Relaxed crystal structures

Ge4SiSe6 (Cc), relaxed in r2SCAN+rVV10:
{"group": "Cc", "cell": {"a": 16.183, "b": 6.913, "c": 13.124, "beta": 124.87}, "sites": [["Ge", "4a", 0, 0.0423, 0], ["Ge", "4a", 0.016, 0.3979, 0.3024], ["Ge", "4a", 0.1679, 0.1626, 0.7971], ["Ge", "4a", 0.321, 0.3087, 0.1765], ["Si", "4a", 0.2645, 0.2204, 0.5876], ["Se", "4a", 0.0206, 0.2225, 0.8372], ["Se", "4a", 0.1016, 0.2766, 0.5257], ["Se", "4a", 0.1341, 0.1659, 0.2081], ["Se", "4a", 0.3046, 0.467, 0.5128], ["Se", "4a", 0.3042, 0.0503, 0.0236], ["Se", "4a", 0.3573, 0.1924, 0.7954]]}

Ba2GeSe4 (P21/m), relaxed in r2SCAN+rVV10:
{"group": "P2_1/m", "cell": {"a": 7.001, "b": 7.097, "c": 9.182, "beta": 109.14}, "sites": [["Ba", "2e", 0.2135, 0.25, 0.0461], ["Ba", "2e", 0.2844, 0.25, 0.5767], ["Ge", "2e", 0.7935, 0.25, 0.2111], ["Se", "2e", 0.5864, 0.25, 0.368], ["Se", "2e", 0.6317, 0.25, 0.9408], ["Se", "4f", 0.0117, 0.5094, 0.2734]]}

Sr2GeSe4 (P21/m), relaxed in r2SCAN+rVV10:
{"group": "P2_1/m", "cell": {"a": 7.005, "b": 6.996, "c": 8.466, "beta": 107.82}, "sites": [["Sr", "2e", 0.2302, 0.25, 0.0578], ["Sr", "2e", 0.255, 0.25, 0.5636], ["Ge", "2e", 0.7735, 0.25, 0.1967], ["Se", "2e", 0.5865, 0.25, 0.385], ["Se", "2e", 0.5942, 0.25, 0.913], ["Se", "4f", -0.001, 0.5073, 0.2569]]}

GeSb2Se4 (R-3m), relaxed in r2SCAN+rVV10:
{"group": "R-3m", "cell": {"a": 4.012, "c": 38.731}, "sites": [["Ge", "3a", 0, 0, 0], ["Sb", "6c", 0, 0, 0.4235], ["Se", "6c", 0, 0, 0.1302], ["Se", "6c", 0, 0, 0.2924]]}

HfGeSe3 (Pnma), relaxed in r2SCAN+rVV10:
{"group": "Pnma", "cell": {"a": 9.716, "b": 3.745, "c": 14.281}, "sites": [["Hf", "4c", 0.1556, 0.25, 0.0485], ["Ge", "4c", 0.0693, 0.25, 0.6539], ["Se", "4c", 0.0155, 0.25, 0.8875], ["Se", "4c", 0.1719, 0.25, 0.4866], ["Se", "4c", 0.2749, 0.25, 0.2148]]}

HfGeSe3 (R-3), relaxed in r2SCAN+rVV10:
{"group": "R-3", "cell": {"a": 6.705, "c": 19.122}, "sites": [["Hf", "6c", 0, 0, 0.1584], ["Ge", "6c", 0, 0, 0.358], ["Se", "18f", 0.3212, 0.0166, 0.2472]]}

LaGeSe3 (P21/c), relaxed in r2SCAN+rVV10:
{"group": "P2_1/c", "cell": {"a": 6.955, "b": 7.965, "c": 11.62, "beta": 124.34}, "sites": [["La", "4e", 0.2111, 0.1239, 0.2512], ["Ge", "4e", 0.1472, 0.6011, 0.0696], ["Se", "4e", 0.0842, 0.1786, 0.9351], ["Se", "4e", 0.2956, 0.6917, 0.9416], ["Se", "4e", 0.4214, 0.0243, 0.7833]]}
